Relaxed surfaces of AgLiSc2O4 (P-3m1)

Miller indices refer to the conventional cell with roughly a = 3.1 Å, c = 11.2 Å. A slab's termination, or an adsorbate's site, needn't be the most stable one. Unless it was free, the lattice is the bulk crystal's, which may come from another functional.

A (0001) slab (2 Ag, 2 Li, 8 O and 4 Sc atoms), relaxed in r2SCAN:
16
Lattice="3.1461 0 0 0 5.4493 0 0 0 26.0039" pbc="T T F"
Li 0 0.123 7.889
O 1.573 4.652 8.695
O 0 1.699 8.883
Sc 0 3.57 9.737
Sc 1.573 0.895 10.038
O 1.573 2.779 10.876
O 0 5.344 10.973
Ag 1.573 2.794 12.958
Ag 0 5.38 13.046
O 1.573 2.83 15.031
O 0 5.395 15.128
Sc 0 1.83 15.966
Sc 1.573 4.604 16.267
O 1.573 1.025 17.121
O 0 3.522 17.309
Li 1.573 2.602 18.115

A (01-12) slab (5 Ag, 5 Li, 20 O and 10 Sc atoms), relaxed in r2SCAN:
40
Lattice="3.1461 0 0 0 12.369 0 0 0 26.5163" pbc="T T F"
O 0 1.923 7.551
Sc 1.573 3.102 7.975
O 0 4.586 8.259
Ag 0 0.029 8.397
Li 1.573 6.183 8.531
O 0 7.718 8.691
Sc 1.573 8.984 8.956
O 0 10.425 9.132
O 1.573 3.084 10.007
Sc 0 4.436 10.322
O 1.573 5.83 10.663
Ag 1.573 1.185 10.816
Li 0 7.358 10.822
O 1.573 8.941 10.985
Sc 0 10.368 11.263
O 1.573 11.66 11.641
O 0 4.305 12.432
Sc 1.573 5.634 12.777
O 0 7.028 13.12
Ag 0 2.401 13.258
Li 1.573 8.585 13.258
O 0 10.142 13.397
Sc 1.573 11.536 13.739
O 0 0.497 14.084
O 1.573 5.51 14.875
Sc 0 6.802 15.253
O 1.573 8.229 15.531
Ag 1.573 3.616 15.7
Li 0 9.812 15.695
O 1.573 11.34 15.853
Sc 0 0.365 16.194
O 1.573 1.718 16.51
O 0 6.745 17.385
Sc 1.573 8.187 17.561
O 0 9.452 17.825
Li 1.573 10.988 17.986
Ag 0 4.772 18.119
O 0 0.216 18.257
Sc 1.573 1.699 18.541
O 0 2.879 18.966

A (01-13) slab (10 Ag, 10 Li, 40 O and 20 Sc atoms), relaxed in r2SCAN:
80
Lattice="6.2923 0 0 -1.5731 13.7881 0 0 0 25.8712" pbc="T T F"
Ag -0.002 0.25 8.002
O 1.572 3.371 8.396
O 4.721 3.373 8.396
O 1.573 11.942 8.62
O 4.719 11.983 8.573
Sc 0.001 4.637 8.667
Sc 3.145 4.633 8.662
O 1.573 6.095 8.699
O 4.72 6.099 8.7
Li -0.006 7.801 8.733
Li 3.15 7.8 8.733
O 1.573 9.224 8.653
O 4.719 9.255 8.655
Sc 0.023 10.573 8.678
Sc 3.123 10.573 8.678
Ag 1.619 1.734 9.635
Ag 4.673 1.736 9.636
Sc 1.573 12.396 10.587
O 0.001 4.924 10.67
O 3.146 4.924 10.667
O -0.006 10.92 10.693
O 3.152 10.92 10.694
Sc 4.719 12.345 10.679
Sc 1.573 6.335 10.767
Sc 4.719 6.329 10.766
Li 1.573 9.329 10.821
Li 4.719 9.308 10.789
O -0.009 13.763 10.764
O 3.156 13.763 10.764
O -0.003 7.74 10.878
O 3.149 7.739 10.878
Ag 3.145 3.236 11.849
Ag 0.001 3.23 11.852
O 1.573 12.545 12.794
O 4.719 12.53 12.799
Sc 1.58 0.162 12.869
Sc 4.712 0.162 12.869
O 1.573 6.541 12.857
O 4.719 6.533 12.861
Li 0 10.932 12.936
Li 3.146 10.932 12.936
O 0 1.535 13.015
O 3.146 1.543 13.011
Sc -0.007 7.914 13.002
Sc 3.153 7.914 13.002
O 1.573 9.334 13.072
O 4.719 9.319 13.077
Ag 1.572 4.846 14.019
Ag 4.72 4.84 14.022
O 1.576 0.337 14.993
O 4.717 0.337 14.993
Sc 0 1.741 15.105
Sc 3.146 1.748 15.106
O 0.009 8.101 15.107
O 3.137 8.101 15.107
Li 4.72 12.536 15.05
Li 1.573 12.557 15.082
O 1.572 3.152 15.201
O 4.72 3.152 15.204
Sc 1.573 9.519 15.192
O 0.006 10.944 15.178
O 3.14 10.944 15.178
Sc 4.719 9.468 15.285
Ag -0.046 6.342 16.236
Ag 3.192 6.34 16.236
Li 1.579 0.275 17.138
Li 4.715 0.276 17.138
O 0 1.982 17.173
O 3.146 1.977 17.172
Sc 1.572 3.439 17.204
Sc 4.72 3.443 17.209
Sc -0.023 11.291 17.193
Sc 3.169 11.292 17.193
O 1.573 12.61 17.216
O 4.719 12.64 17.218
O 1.573 9.881 17.298
O 4.719 9.922 17.251
O 0.001 4.705 17.475
O 3.145 4.704 17.475
Ag 1.575 7.826 17.87

A (01-11) slab (8 Ag, 8 Li, 32 O and 16 Sc atoms), relaxed in r2SCAN:
64
Lattice="6.2923 0 0 -1.5731 11.4333 0 0 0 25.4846" pbc="T T F"
Li -0.001 5.679 7.996
O 1.473 6.86 8.179
O 4.819 6.861 8.179
O 0 2.028 8.337
O 3.147 2.007 8.332
Sc 3.146 7.885 8.627
Sc -0.001 8.144 8.689
Ag 3.177 0 8.815
Ag 6.263 0.013 8.808
Sc 1.59 3.037 9.036
Sc 4.703 3.038 9.039
O 1.634 9.383 9.156
O 4.66 9.39 9.153
O 0 4.491 9.516
O 3.147 4.441 9.631
Li 1.647 5.946 10.028
Li 4.647 5.95 10.032
O 3.147 7.488 10.626
O -0.002 7.579 10.652
O 1.555 2.657 11.015
O 4.738 2.652 11.018
Sc 1.584 8.851 11.206
Sc 4.707 8.856 11.203
Ag 1.565 0.633 11.426
Ag 4.727 0.623 11.447
Sc 3.147 3.912 11.617
Sc 0 3.964 11.594
O 0.001 10.049 11.842
O 3.145 10.034 11.888
O 1.574 5.198 12.227
O 4.719 5.198 12.228
Li 3.15 6.661 12.734
Li -0.004 6.72 12.75
O 1.572 8.183 13.258
O 4.72 8.183 13.257
O 0.002 3.347 13.596
O 3.145 3.332 13.643
Sc 3.146 9.418 13.891
Sc -0.001 9.469 13.868
Ag -0.008 1.325 14.038
Ag 3.154 1.315 14.059
Sc 1.562 4.531 14.279
Sc 4.731 4.525 14.282
O 1.591 10.724 14.469
O 4.7 10.73 14.467
O 3.148 5.802 14.832
O -0.001 5.893 14.859
Li 1.499 7.435 15.457
Li 4.792 7.431 15.453
O -0.001 8.94 15.854
O 3.146 8.891 15.969
O 1.513 3.998 16.328
O 4.779 3.991 16.331
Sc 1.556 10.344 16.448
Sc 4.735 10.344 16.445
Ag 1.542 1.948 16.67
Ag 4.749 1.934 16.677
Sc 3.147 5.237 16.795
Sc 0 5.496 16.857
O 3.146 11.353 17.148
O -0.001 11.374 17.152
O 1.673 6.521 17.305
O 4.619 6.521 17.306
Li 3.147 7.702 17.489

A (0001) slab (4 Ag, 4 Li, 16 O and 8 Sc atoms), relaxed in r2SCAN with the first 18 atoms held:
32
Lattice="3.1461 0 0 0 5.4493 0 0 0 37.1079" pbc="T T F"
Ag 0 0 13.002
Ag 1.573 2.725 13.002
O 0 0 15.082
O 1.573 2.725 15.082
Sc 0 1.816 16.125
Sc 1.573 4.541 16.125
O 1.573 0.908 17.234
O 0 3.633 17.234
Li 0 0 18.554
Li 1.573 2.725 18.554
O 0 1.816 19.874
O 1.573 4.541 19.874
Sc 1.573 0.908 20.983
Sc 0 3.633 20.983
O 0 0 22.026
O 1.573 2.725 22.026
Ag 0 0 24.106
Ag 1.573 2.725 24.106
Li 0 0.125 7.89
O 1.573 4.66 8.697
O 0 1.719 8.876
Sc 0 3.585 9.753
Sc 1.573 0.915 10.022
O 1.573 2.787 10.899
O 0 5.36 10.949
O 1.573 2.814 26.159
O 0 5.387 26.209
Sc 0 1.81 27.086
Sc 1.573 4.589 27.355
O 1.573 1.005 28.232
O 0 3.514 28.411
Li 1.573 2.6 29.218
